Relaxed point defects in AlInSb2 (I-42d)

Each is one defect in a periodic cell, named by the atoms that it adds and removes. Nearby atoms may have rearranged, and its site needn't be the most stable one. Unless it was free, the lattice is the bulk crystal's, which may come from another functional.

One Sb vacancy (Al12In12Sb23, charge +3), relaxed in r2SCAN+rVV10:
47
Lattice="3.1673 -9.5019 -6.3193 3.1673 9.5019 -6.3193 9.5019 -3.1673 6.3193" pbc="T T T"
Al 6.349 -3.178 -9.532
In 9.838 -0.281 -9.168
Al 6.048 3.491 -9.157
Sb 4.716 -4.603 -7.95
Sb 7.852 -1.716 -7.879
Sb 4.714 1.659 -7.878
In 6.674 -6.049 -6.623
Al 9.5 -3.154 -6.324
Al 3.202 -3.125 -6.342
In 6.349 0.036 -6.269
In 12.634 -0.031 -6.277
Al 9.483 3.15 -6.277
In 6.3 6.289 -6.265
Sb 8.074 -4.699 -4.662
Sb 14.357 -4.734 -4.701
Sb 4.614 -1.557 -4.75
Sb 10.906 -1.563 -4.727
Sb 8.048 1.59 -4.705
Sb 4.605 4.698 -4.728
Al 9.557 -6.342 -3.185
In 6.314 -3.09 -3.165
In 12.603 -3.144 -3.184
Al 3.132 0.019 -3.217
Al 9.494 6.29 -3.178
Al 9.493 0.016 -3.133
In 6.348 3.169 -3.142
Sb 11.038 -11.155 -1.637
Sb 11.091 -4.884 -1.585
Sb 4.813 -4.841 -1.553
Sb 1.645 -1.514 -1.627
Sb 7.933 -1.459 -1.574
Sb 4.763 1.374 -1.602
Sb 11.094 1.464 -1.584
Sb 7.909 4.888 -1.565
Sb 7.963 -7.716 -1.549
Al 12.36 5.991 -0.361
In 9.489 -3.195 -0.02
Al 6.389 0.005 -0.006
Al 12.637 -0.005 -0.009
In 9.504 3.166 -0.021
Sb 11.25 -7.933 1.495
Sb 4.921 -1.618 1.511
Sb 11.189 -1.6 1.538
Sb 7.8 -4.764 1.573
Sb 7.807 1.588 1.568
In 9.499 -6.374 3.118
In 9.521 -0.017 3.098

One Sb vacancy (Al12In12Sb23, charge -3), loosely relaxed in r2SCAN+rVV10:
47
Lattice="3.1673 -9.5019 -6.3193 3.1673 9.5019 -6.3193 9.5019 -3.1673 6.3193" pbc="T T T"
Al 6.335 -3.148 -9.465
Sb 7.985 -1.65 -7.969
Sb 4.862 1.716 -7.998
Sb 4.864 -4.677 -7.83
Al 3.249 3.154 -6.377
Al 3.177 -3.262 -6.317
Al 9.454 -3.187 -6.326
In 6.299 -0.068 -6.331
In 5.867 -6.84 -5.969
Al 3.256 -8.923 -5.916
Sb 7.945 -4.875 -4.882
Sb 14.46 -4.661 -4.762
Sb 8.057 1.577 -4.776
Sb 4.653 4.793 -4.783
Sb 4.593 -1.634 -4.696
Sb 10.976 -1.628 -4.743
Al 3.562 -7.194 -3.719
In 5.887 -8.931 -3.299
Al 9.46 -6.303 -3.199
In 6.34 -3.301 -3.17
Al 9.512 -0.011 -3.188
In 6.329 3.162 -3.174
In 12.689 -3.218 -3.097
Al 3.186 0.011 -3.108
Sb 4.644 -5.095 -1.77
Sb 11.11 -11.185 -1.589
Sb 7.915 -7.784 -1.585
Sb 7.897 -1.48 -1.605
Sb 11.121 1.463 -1.602
Sb 7.93 4.909 -1.604
Sb 11.068 -4.928 -1.547
Sb 4.709 1.539 -1.529
Sb 1.525 -1.236 -1.391
In 3.241 -3.15 -0.116
In 9.534 -9.463 0.003
Al 6.338 -6.277 -0.045
In 9.513 -3.153 0.016
Al 6.295 0.005 -0.026
In 9.561 3.227 0.005
Sb 7.798 1.607 1.547
Sb 7.777 -4.718 1.62
Sb 11.261 -1.556 1.569
Sb 4.703 -1.399 1.624
Sb 11.407 -8.119 1.658
Al 6.276 -3.039 3.135
In 9.65 -6.284 3.225
In 9.536 0.078 3.172

One Sb vacancy (Al12In12Sb23, charge -1), relaxed in r2SCAN+rVV10:
47
Lattice="3.1673 -9.5019 -6.3193 3.1673 9.5019 -6.3193 9.5019 -3.1673 6.3193" pbc="T T T"
Al 6.365 -3.106 -9.473
Al 6.69 2.863 -9.367
Sb 4.802 -4.67 -7.927
Sb 7.981 -1.648 -7.939
Sb 4.805 1.697 -7.86
Al 3.525 -9.141 -6.447
In 5.666 -6.998 -6.346
Al 9.361 -3.286 -6.306
In 6.33 -0.09 -6.283
In 12.641 -0.078 -6.274
Al 3.209 3.192 -6.314
Sb 7.764 -5.05 -4.91
Sb 14.639 -4.503 -4.804
Sb 4.602 -1.693 -4.763
Sb 10.887 -1.695 -4.7
Sb 8.055 1.572 -4.733
Sb 4.65 4.79 -4.731
In 5.757 -8.851 -3.16
Al 9.434 -6.333 -3.225
In 6.366 -3.28 -3.211
Al 3.225 -0.034 -3.229
In 12.735 -3.19 -3.145
Al 9.483 -0.021 -3.137
In 6.328 3.158 -3.141
Sb 11.114 -11.144 -1.641
Sb 11.091 -4.936 -1.616
Sb 1.655 -1.463 -1.617
Sb 7.882 -1.504 -1.586
Sb 4.712 1.441 -1.594
Sb 11.114 1.459 -1.583
Sb 7.918 4.925 -1.594
Sb 7.932 -7.798 -1.546
Sb 4.793 -4.863 -1.482
Al 12.653 -6.466 -0.042
In 9.54 -3.178 -0.024
Al 6.3 0.002 -0.014
In 9.656 3.341 -0.023
Al 6.418 -6.306 0.062
In 3.241 -3.071 0.085
Sb 7.822 1.696 1.457
Sb 11.403 -8.173 1.633
Sb 11.236 -1.57 1.564
Sb 7.827 -4.697 1.654
Sb 4.686 -1.269 1.73
In 9.61 -6.411 3.143
Al 6.258 -3.03 3.145
In 9.479 0.106 3.064

One Sb vacancy (Al12In12Sb23, charge -2, atomic moments summing to 0.5 μB), loosely relaxed in r2SCAN+rVV10:
47
Lattice="3.1673 -9.5019 -6.3193 3.1673 9.5019 -6.3193 9.5019 -3.1673 6.3193" pbc="T T T"
Al 6.295 0.406 -12.195
Al 6.357 -3.199 -9.437
Sb 4.922 1.722 -8.089
Sb 7.978 -1.61 -8.008
Sb 4.851 -4.699 -7.773
Al 9.502 -3.118 -6.37
In 6.303 -0.036 -6.35
Al 3.28 3.131 -6.421
Al 3.185 -3.204 -6.303
In 6.027 -6.627 -5.808
Sb 8.035 -4.74 -4.82
Sb 10.995 -1.583 -4.762
Sb 8.022 1.589 -4.751
Sb 4.649 4.753 -4.782
Sb 14.385 -4.773 -4.705
Sb 4.608 -1.59 -4.681
Al 3.537 -7.111 -3.925
In 6.016 -9.04 -3.452
Al 9.481 -6.275 -3.17
Al 9.505 -0.003 -3.199
In 6.334 -3.25 -3.131
In 12.673 -3.195 -3.108
Al 3.168 0.029 -3.079
In 6.29 3.151 -3.124
Sb 4.629 -5.115 -1.838
Sb 11.105 -11.207 -1.574
Sb 7.873 -7.767 -1.633
Sb 7.906 -1.451 -1.585
Sb 11.112 1.441 -1.597
Sb 7.93 4.88 -1.584
Sb 11.072 -4.888 -1.532
Sb 1.515 -1.253 -1.376
Sb 4.656 1.544 -1.436
Al 6.287 -6.287 -0.063
In 3.217 -3.203 -0.139
In 9.522 -9.431 -0.048
In 9.503 -3.138 0.036
Al 6.302 0.005 0.002
In 9.516 3.157 0.016
Sb 11.366 -8.06 1.614
Sb 7.774 -4.747 1.59
Sb 11.286 -1.554 1.558
Sb 4.755 -1.507 1.58
Sb 7.785 1.579 1.611
In 9.607 -6.287 3.242
Al 6.3 -3.106 3.154
In 9.562 0.036 3.195

One Sb vacancy (Al12In12Sb23, charge -4, atomic moments summing to 0.4 μB), relaxed in r2SCAN+rVV10:
47
Lattice="3.1673 -9.5019 -6.3193 3.1673 9.5019 -6.3193 9.5019 -3.1673 6.3193" pbc="T T T"
Al 6.319 -3.153 -9.456
Sb 7.989 -1.671 -7.966
Sb 4.895 1.757 -8.032
Sb 4.836 -4.663 -7.826
In 6.314 -0.045 -6.362
Al 3.256 3.128 -6.378
Al 9.466 -3.183 -6.318
In 5.781 -6.765 -5.876
Al 3.441 -8.951 -5.827
Sb 7.96 -4.862 -4.869
Sb 14.484 -4.653 -4.766
Sb 10.99 -1.595 -4.76
Sb 8.042 1.592 -4.761
Sb 4.644 4.781 -4.772
Sb 4.607 -1.603 -4.705
Al 3.617 -7.034 -3.812
In 5.795 -9.052 -3.51
Al 9.428 -6.321 -3.173
In 6.347 -3.282 -3.17
Al 9.516 -0.002 -3.188
In 12.709 -3.188 -3.118
Al 3.178 0.002 -3.086
In 6.297 3.15 -3.128
Sb 4.649 -5.082 -1.779
Sb 7.828 -7.863 -1.664
Sb 11.058 -4.894 -1.569
Sb 7.896 -1.456 -1.597
Sb 11.125 1.459 -1.593
Sb 7.944 4.897 -1.588
Sb 11.169 -11.253 -1.511
Sb 4.647 1.551 -1.463
Sb 1.523 -1.276 -1.392
In 9.543 -9.437 -0.055
Al 6.336 -6.306 -0.079
In 3.261 -3.17 -0.111
Al 12.663 -6.381 -0.009
In 9.502 -3.148 0.025
Al 6.275 0.002 -0.005
In 9.567 3.211 0.038
Sb 11.356 -8.047 1.63
Sb 7.772 -4.755 1.6
Sb 11.252 -1.556 1.588
Sb 4.76 -1.476 1.639
Sb 7.786 1.594 1.575
In 9.645 -6.288 3.2
Al 6.335 -3.065 3.157
In 9.508 0.046 3.213

One Al vacancy (Al11In12Sb24, charge -3), relaxed in r2SCAN+rVV10:
47
Lattice="3.1673 -9.5019 -6.3193 3.1673 9.5019 -6.3193 9.5019 -3.1673 6.3193" pbc="T T T"
Al 6.235 -3.13 -9.544
Sb 7.924 -1.73 -7.952
Sb 4.76 -4.665 -7.908
Sb 4.756 1.72 -7.937
In 6.348 -0.008 -6.357
Al 9.517 -3.157 -6.344
In 6.237 -6.419 -6.208
Sb 4.399 -8.12 -4.934
Sb 14.602 -4.578 -4.916
Sb 8.052 -4.759 -4.764
Sb 4.623 -1.587 -4.754
Sb 4.621 4.776 -4.754
Sb 10.992 -1.593 -4.737
Sb 8.049 1.588 -4.732
In 6.247 -9.399 -3.256
Al 3.262 -6.405 -3.248
Al 9.494 -6.341 -3.154
In 12.766 -3.272 -3.241
In 6.337 -3.182 -3.161
Al 9.535 0 -3.158
Al 3.105 -0.104 -3.106
In 6.321 3.191 -3.137
Sb 7.904 -7.804 -1.574
Sb 4.739 -4.898 -1.577
Sb 11.095 -4.873 -1.579
Sb 7.926 -1.45 -1.567
Sb 4.707 1.455 -1.583
Sb 11.1 1.49 -1.574
Sb 7.97 4.882 -1.57
Sb 11.244 -11.418 -1.396
Sb 1.423 -1.261 -1.4
In 9.571 -9.58 -0.107
In 3.109 -3.092 -0.113
Al 12.671 -6.38 -0.011
Al 6.358 -6.313 0.012
In 9.51 -3.175 0.044
Al 6.299 0.006 0.002
Al 12.669 -0.014 -0.004
In 9.596 3.233 0.124
Sb 11.203 -7.949 1.581
Sb 7.783 -4.746 1.648
Sb 4.837 -1.585 1.577
Sb 11.22 -1.575 1.628
Sb 7.79 1.582 1.577
In 9.63 -6.26 3.234
Al 6.38 -3.044 3.211
In 9.385 -0.081 3.251

One Al vacancy (Al11In12Sb24, charge -2, atomic moments summing to 0.5 μB), relaxed in r2SCAN+rVV10:
47
Lattice="3.1673 -9.5019 -6.3193 3.1673 9.5019 -6.3193 9.5019 -3.1673 6.3193" pbc="T T T"
Al 6.243 -3.117 -9.539
Sb 4.763 -4.645 -7.91
Sb 7.915 -1.721 -7.942
Sb 4.756 1.706 -7.935
Al 9.503 -3.164 -6.337
In 6.333 -0.011 -6.341
Al 9.51 3.174 -6.302
In 6.247 -6.41 -6.218
Sb 4.401 -8.111 -4.934
Sb 14.598 -4.555 -4.927
Sb 8.046 -4.767 -4.758
Sb 4.61 4.771 -4.752
Sb 4.617 -1.596 -4.742
Sb 10.976 -1.608 -4.728
Sb 8.04 1.581 -4.735
In 6.244 -9.405 -3.239
Al 3.251 -6.407 -3.223
In 12.759 -3.276 -3.229
In 6.344 -3.175 -3.16
Al 9.53 0.008 -3.157
Al 9.495 -6.341 -3.14
Al 3.126 -0.056 -3.125
In 6.326 3.188 -3.142
Sb 7.911 -7.819 -1.575
Sb 4.741 -4.883 -1.584
Sb 11.099 -4.877 -1.58
Sb 7.931 -1.45 -1.578
Sb 4.726 1.468 -1.578
Sb 11.088 1.486 -1.572
Sb 7.949 4.863 -1.558
Sb 11.225 -11.397 -1.457
Sb 1.438 -1.276 -1.462
In 3.112 -3.098 -0.053
In 9.566 -9.578 -0.032
Al 12.671 -6.371 -0.009
In 9.519 -3.166 0.024
Al 6.321 0.009 -0.001
Al 12.677 -0.009 -0.022
In 9.592 3.222 0.137
Sb 11.221 -7.936 1.594
Sb 7.791 -4.754 1.603
Sb 4.86 -1.567 1.587
Sb 11.228 -1.566 1.596
Sb 7.789 1.577 1.597
In 9.583 -6.278 3.218
Al 6.365 -3.119 3.198
In 9.436 -0.067 3.234

One In vacancy (Al12In11Sb24, charge -3), relaxed in r2SCAN+rVV10:
47
Lattice="3.1673 -9.5019 -6.3193 3.1673 9.5019 -6.3193 9.5019 -3.1673 6.3193" pbc="T T T"
Al 6.346 -0.007 -12.615
Al 6.456 -3.111 -9.392
In 9.403 -0.114 -9.364
Al 6.229 3.111 -9.391
Sb 4.761 -4.588 -7.879
Sb 4.966 1.541 -7.656
Sb 7.7 -1.532 -7.637
Al 9.441 -3.126 -6.418
Al 3.234 3.127 -6.421
In 6.339 -6.35 -6.305
In 12.643 0.006 -6.291
Al 9.429 3.088 -6.258
In 6.336 6.292 -6.31
Al 3.23 -3.088 -6.234
Sb 4.821 -1.36 -4.983
Sb 7.844 1.342 -5.019
Sb 4.613 -7.919 -4.685
Sb 8.049 -4.72 -4.737
Sb 14.401 -4.742 -4.674
Sb 10.932 -1.619 -4.727
Sb 4.6 4.723 -4.718
In 6.213 -3.091 -3.26
Al 3.234 -0.096 -3.26
Al 9.428 0.091 -3.28
In 6.443 3.062 -3.297
Al 9.495 -6.322 -3.155
In 12.666 3.162 -3.152
In 12.758 -3.034 -3.061
Sb 11.086 -11.216 -1.57
Sb 7.893 -7.791 -1.587
Sb 4.767 -4.897 -1.601
Sb 11.125 -4.875 -1.589
Sb 7.914 -1.451 -1.64
Sb 1.605 -1.444 -1.584
Sb 11.057 1.434 -1.594
Sb 4.743 1.456 -1.631
Sb 7.901 4.853 -1.606
In 9.507 -3.152 -0.029
Al 6.325 -0.006 -0.041
In 9.535 3.197 0.009
Sb 11.237 -7.913 1.582
Sb 7.782 -4.761 1.554
Sb 4.865 -1.565 1.589
Sb 11.246 -1.574 1.563
Sb 7.784 1.584 1.572
Al 6.332 -3.178 3.148
In 9.532 0.007 3.164

One interstitial Sb atom (Al12In12Sb25, charge +1), relaxed in r2SCAN+rVV10:
49
Lattice="3.1673 -9.5019 -6.3193 3.1673 9.5019 -6.3193 9.5019 -3.1673 6.3193" pbc="T T T"
Al 6.504 -3.165 -9.465
Sb 4.793 -4.576 -7.967
Sb 4.909 1.544 -7.963
Sb 8.001 -1.705 -7.844
Al 3.232 -3.161 -6.359
Al 3.366 3.019 -6.429
In 6.341 -6.27 -6.329
In 6.43 -0.051 -6.27
In 6.378 6.263 -6.328
Al 9.52 -3.104 -6.244
Al 9.452 3.174 -6.231
Sb 4.683 4.683 -4.781
Sb 4.729 -7.914 -4.736
Sb 8.039 -4.708 -4.718
Sb 14.67 -4.625 -4.714
Sb 4.631 -1.565 -4.749
Sb 11.016 -1.571 -4.672
Sb 8.063 1.579 -4.656
Sb 10.458 -8.11 -4.461
Al 3.248 -6.373 -3.169
In 12.681 -3.263 -3.177
In 6.339 -3.115 -3.15
Al 3.196 0.053 -3.215
In 6.4 -9.521 -3.136
Al 9.535 0.016 -3.106
In 6.323 3.131 -3.148
Al 9.277 -6.292 -2.985
Sb 11.491 1.347 -1.836
Sb 7.79 5.069 -1.711
Sb 11.158 -11.167 -1.578
Sb 4.804 -4.895 -1.589
Sb 11.074 -4.921 -1.581
Sb 1.717 -1.437 -1.59
Sb 4.72 1.477 -1.567
Sb 7.931 -1.417 -1.544
Sb 7.834 -7.823 -1.415
Al 0.159 0.082 -0.098
In 9.556 -9.507 0.039
In 9.534 -3.154 -0.024
Al 6.188 -0.096 -0.027
In 8.441 3.232 0.158
Sb 10.887 2.245 0.75
Sb 11.35 -7.949 1.535
Sb 11.239 -1.55 1.516
Sb 7.847 -4.753 1.568
Sb 4.871 -1.688 1.613
In 9.728 -6.221 3.019
In 9.512 0.078 3.077
Al 6.479 -3.154 3.159

One interstitial Sb atom (Al12In12Sb25, charge +3), relaxed in r2SCAN+rVV10:
49
Lattice="3.1673 -9.5019 -6.3193 3.1673 9.5019 -6.3193 9.5019 -3.1673 6.3193" pbc="T T T"
Al 6.352 -3.147 -9.517
Al 6.15 3.046 -9.388
Sb 7.921 -1.702 -7.961
Sb 4.795 -4.679 -7.912
Sb 4.632 1.588 -7.822
In 6.536 -6.591 -6.541
Al 9.448 -3.159 -6.368
In 12.638 -0.071 -6.366
Al 15.766 -3.158 -6.346
In 6.379 -0.043 -6.342
In 6.25 6.38 -6.28
Sb 7.98 -4.773 -4.764
Sb 4.602 -1.623 -4.766
Sb 10.91 -1.604 -4.774
Sb 8.045 1.589 -4.792
Sb 4.607 -7.929 -4.745
Sb 4.82 -4.779 -4.712
Sb 14.37 -4.756 -4.748
Sb 4.589 4.712 -4.743
In 6.381 -9.497 -3.16
Al 9.458 -6.364 -3.173
In 12.626 -3.184 -3.236
Al 3.128 -0.055 -3.15
Al 9.537 0.044 -3.235
In 6.381 3.193 -3.22
Al 9.431 6.306 -3.164
In 12.613 3.226 -3.128
In 6.475 -2.965 -2.907
Sb 11.001 -4.83 -1.656
Sb 4.951 1.264 -1.74
Sb 11.036 -11.252 -1.613
Sb 7.93 -7.798 -1.58
Sb 4.66 -4.882 -1.558
Sb 1.543 -1.434 -1.557
Sb 11.087 1.442 -1.604
Sb 7.884 4.855 -1.555
Sb 8.13 -1.34 -1.437
Al 12.556 -6.299 -0.136
Al 6.345 -6.361 -0.049
Al 12.618 -0.01 0.004
In 9.523 3.166 -0.032
In 9.553 -3.211 0.111
Al 6.406 -0.016 0.075
Sb 11.132 -7.912 1.57
Sb 7.726 -4.757 1.569
Sb 4.871 -1.593 1.557
Sb 11.23 -1.579 1.639
Sb 7.825 1.63 1.602
In 9.453 -0.038 3.18

One interstitial Sb atom (Al12In12Sb25, charge -1), relaxed in r2SCAN+rVV10:
49
Lattice="3.1673 -9.5019 -6.3193 3.1673 9.5019 -6.3193 9.5019 -3.1673 6.3193" pbc="T T T"
Al 6.385 -3.224 -9.503
Sb 7.957 -1.754 -7.917
Sb 4.77 1.696 -7.928
Sb 4.924 -4.656 -7.818
Al 3.224 -3.221 -6.395
In 6.376 -0.014 -6.357
In 6.477 -6.44 -6.296
Al 9.529 -3.239 -6.348
In 12.689 -0.051 -6.272
Al 9.499 3.171 -6.294
Al 3.195 9.408 -6.29
Sb 10.061 -7.011 -5.304
Sb 4.659 -7.961 -4.752
Sb 4.608 -1.603 -4.831
Sb 4.657 4.73 -4.776
Sb 14.398 -4.81 -4.701
Sb 7.982 -4.679 -4.689
Sb 10.947 -1.631 -4.746
Sb 8.043 1.584 -4.745
In 6.374 -9.524 -3.161
Al 3.206 -6.374 -3.182
In 6.217 -3.16 -3.229
In 12.675 -3.192 -3.174
Al 3.196 -0.123 -3.209
Al 9.5 -0.029 -3.196
In 6.314 3.134 -3.145
Al 9.392 -6.23 -2.965
Sb 7.854 -1.508 -1.706
Sb 4.749 1.323 -1.664
Sb 11.171 1.464 -1.724
Sb 7.983 4.892 -1.671
Sb 4.755 -4.906 -1.584
Sb 1.593 -1.514 -1.607
Sb 11.066 -11.326 -1.492
Sb 7.901 -7.836 -1.492
Sb 11.124 -4.871 -1.545
In 9.525 -3.087 -0.058
In 3.219 -3.159 0.004
Al 6.451 0.027 0.002
Al 12.675 -0.006 -0.045
In 9.583 3.149 -0.048
Sb 8.973 0.457 1.031
Sb 11.312 -7.961 1.513
Sb 7.843 -4.719 1.52
Sb 4.947 -1.526 1.542
Sb 11.351 -1.678 1.581
In 9.577 -6.359 3.021
Al 6.366 -3.149 3.071
In 9.741 -0.212 3.517

One interstitial Sb atom (Al12In12Sb25, charge -3), relaxed in r2SCAN+rVV10:
49
Lattice="3.1673 -9.5019 -6.3193 3.1673 9.5019 -6.3193 9.5019 -3.1673 6.3193" pbc="T T T"
Al 6.285 -3.115 -9.673
Al 6.331 3.074 -9.562
Sb 4.785 -4.608 -7.977
Sb 7.936 -1.772 -8.047
Sb 4.668 2.059 -7.712
In 6.264 -0.006 -6.618
Al 9.444 -3.355 -6.538
In 6.3 -6.41 -6.388
In 6.35 6.237 -6.307
Al 3.156 3.644 -6.2
In 12.483 -5.592 -5.369
Sb 10.827 -1.697 -5.014
Sb 8.034 1.428 -4.951
Sb 4.692 -1.602 -4.872
Sb 4.589 -8.061 -4.842
Sb 8.046 -4.841 -4.811
Sb 4.962 4.631 -4.411
Sb 14.274 -3.956 -3.817
Al 9.426 -0.185 -3.463
In 6.398 -9.537 -3.252
Al 3.236 -0.054 -3.277
Al 9.509 -6.394 -3.185
In 6.335 -3.233 -3.226
In 6.636 2.901 -3.075
In 12.607 2.946 -3.068
Al 9.501 6.251 -3.116
In 12.167 -2.574 -2.739
Sb 10.814 1.192 -1.766
Sb 1.659 -1.512 -1.678
Sb 7.936 -1.53 -1.659
Sb 7.946 -7.844 -1.593
Sb 4.754 -4.955 -1.65
Sb 4.785 1.364 -1.597
Sb 11.161 -11.414 -1.506
Sb 10.971 -4.854 -1.527
Sb 8.067 4.7 -1.478
Al 12.674 -6.348 -0.086
In 9.564 -9.601 -0.044
Al 6.349 -6.372 -0.041
Al 6.418 -0.034 -0.036
In 9.448 -3.158 0.127
Al 12.545 5.909 0.153
Sb 11.963 3.173 0.37
Sb 11.243 -7.948 1.517
Sb 4.981 -1.648 1.541
Sb 11.324 -1.507 1.521
Sb 7.775 -4.84 1.64
Sb 7.862 1.524 1.627
In 9.544 -0.132 3.22

One interstitial Sb atom (Al12In12Sb25, charge +2, atomic moments summing to 0.5 μB), relaxed in r2SCAN+rVV10:
49
Lattice="3.1673 -9.5019 -6.3193 3.1673 9.5019 -6.3193 9.5019 -3.1673 6.3193" pbc="T T T"
Al 6.353 -3.154 -9.491
Al 6.105 3.121 -9.452
Sb 4.795 -4.679 -7.883
Sb 7.947 -1.725 -7.931
Sb 4.671 1.613 -7.826
In 6.586 -6.507 -6.438
Al 9.555 -3.171 -6.385
Al 15.749 -3.146 -6.359
In 12.54 -0.02 -6.376
In 6.376 -0.058 -6.337
In 6.239 6.381 -6.303
Sb 4.562 -7.901 -4.761
Sb 8.178 -4.768 -4.765
Sb 10.923 -1.604 -4.753
Sb 8.054 1.579 -4.792
Sb 4.789 -4.76 -4.71
Sb 14.382 -4.755 -4.736
Sb 4.623 -1.641 -4.737
Sb 4.591 4.716 -4.736
In 6.32 -9.476 -3.18
Al 9.557 -6.377 -3.176
In 12.651 -3.174 -3.211
Al 9.528 0.032 -3.213
In 6.374 3.174 -3.216
Al 9.44 6.338 -3.2
Al 3.136 -0.079 -3.137
In 12.527 3.221 -3.14
In 6.577 -3.078 -3.001
Sb 7.897 -7.759 -1.65
Sb 4.907 1.295 -1.704
Sb 10.988 -11.221 -1.589
Sb 4.646 -4.874 -1.58
Sb 11.055 -4.847 -1.629
Sb 1.501 -1.446 -1.579
Sb 11.068 1.43 -1.568
Sb 7.939 4.842 -1.602
Sb 8.088 -1.371 -1.458
Al 6.325 -6.349 -0.07
Al 12.524 -6.341 -0.054
Al 12.629 -0.026 0.013
In 9.518 3.158 -0.001
In 9.561 -3.208 0.08
Al 6.389 -0.022 0.058
Sb 7.709 -4.728 1.533
Sb 10.988 -7.904 1.566
Sb 4.833 -1.571 1.552
Sb 11.243 -1.607 1.641
Sb 7.855 1.567 1.608
In 9.485 -0.071 3.208

One interstitial Sb atom (Al12In12Sb25, charge -2, atomic moments summing to 0.5 μB), loosely relaxed in r2SCAN+rVV10:
49
Lattice="3.1673 -9.5019 -6.3193 3.1673 9.5019 -6.3193 9.5019 -3.1673 6.3193" pbc="T T T"
Sb 5.411 -0.608 -10.094
Al 6.271 -3.141 -9.648
Al 6.346 2.998 -9.551
Sb 4.773 -4.615 -7.986
Sb 7.99 -1.855 -7.967
Sb 4.663 1.759 -7.846
In 6.372 -0.077 -6.51
In 6.414 -6.313 -6.4
Al 9.591 -3.258 -6.408
Al 3.188 -3.23 -6.353
In 12.716 -0.089 -6.33
Al 9.499 3.089 -6.337
In 12.127 -5.351 -5.229
Sb 4.706 -7.972 -4.904
Sb 8.132 -4.799 -4.769
Sb 4.701 -1.635 -4.838
Sb 10.891 -1.586 -4.797
Sb 8.042 1.464 -4.816
Sb 4.7 4.703 -4.694
Al 3.267 -0.045 -3.272
In 6.344 -9.586 -3.242
Al 9.458 -6.5 -3.164
In 6.348 -3.266 -3.21
Al 9.468 -0.067 -3.215
In 6.436 3.08 -3.21
Al 9.477 6.252 -3.156
In 12.68 2.992 -3.146
In 12.318 -3.14 -2.997
Sb 1.685 -1.505 -1.725
Sb 11.103 -11.345 -1.57
Sb 7.884 -7.913 -1.568
Sb 4.749 -4.996 -1.641
Sb 7.914 -1.538 -1.61
Sb 4.798 1.414 -1.637
Sb 10.942 1.406 -1.581
Sb 8.001 4.734 -1.568
Sb 10.921 -5.003 -1.461
In 3.185 -3.243 -0.071
Al 6.356 -0.043 -0.043
Al 12.631 0.092 -0.004
Al 12.654 6.092 -0.042
In 9.431 -3.206 0.103
Sb 11.588 3.562 0.41
Sb 11.273 -8.007 1.546
Sb 4.925 -1.664 1.522
Sb 7.763 -4.862 1.628
Sb 11.246 -1.6 1.559
Sb 7.812 1.51 1.571
In 9.497 -0.078 3.182

One interstitial Sb atom (Al12In12Sb25, charge -4, atomic moments summing to 0.5 μB), loosely relaxed in r2SCAN+rVV10:
49
Lattice="3.1673 -9.5019 -6.3193 3.1673 9.5019 -6.3193 9.5019 -3.1673 6.3193" pbc="T T T"
Sb 5.005 -0.364 -9.822
Al 6.12 -2.96 -9.656
Sb 4.758 -4.673 -8.051
Sb 8.003 -1.912 -8.053
Sb 5.223 1.991 -7.617
Al 9.617 -3.395 -6.559
In 6.423 -6.414 -6.527
In 6.537 -0.184 -6.41
In 12.683 -0.157 -6.394
Al 9.505 3.037 -6.389
In 6.28 6.203 -6.393
Sb 4.723 -8.019 -4.946
Sb 8.112 -4.871 -4.868
Sb 4.674 -1.697 -4.889
Sb 10.891 -1.721 -4.897
In 11.936 -4.807 -4.7
Sb 8.133 1.447 -4.746
Sb 4.552 4.74 -4.671
In 6.358 -9.635 -3.293
Al 9.491 -6.606 -3.309
Al 3.331 -6.418 -3.322
In 6.441 -3.244 -3.275
Al 3.234 -0.133 -3.27
In 6.428 3.162 -3.302
Al 9.63 -0.112 -3.226
In 12.688 2.978 -3.12
Al 9.421 6.166 -3.149
In 12.054 -2.343 -2.242
Sb 7.894 -7.944 -1.652
Sb 4.837 -4.92 -1.681
Sb 1.608 -1.488 -1.657
Sb 4.861 1.34 -1.738
Sb 11.108 -11.382 -1.628
Sb 10.955 -5.091 -1.64
Sb 7.99 -1.548 -1.648
Sb 11.005 1.384 -1.517
Sb 8.138 4.526 -1.514
Al 12.654 -6.464 -0.113
Al 6.39 -0.09 -0.056
In 9.441 -3.362 0.018
Al 12.678 -0.044 -0.044
Al 12.519 6.1 0.117
Sb 11.343 3.725 0.561
Sb 7.938 1.557 1.35
Sb 11.235 -8.045 1.511
Sb 4.924 -1.736 1.477
Sb 11.233 -1.71 1.506
Sb 7.744 -4.923 1.612
In 9.444 -0.1 3.059
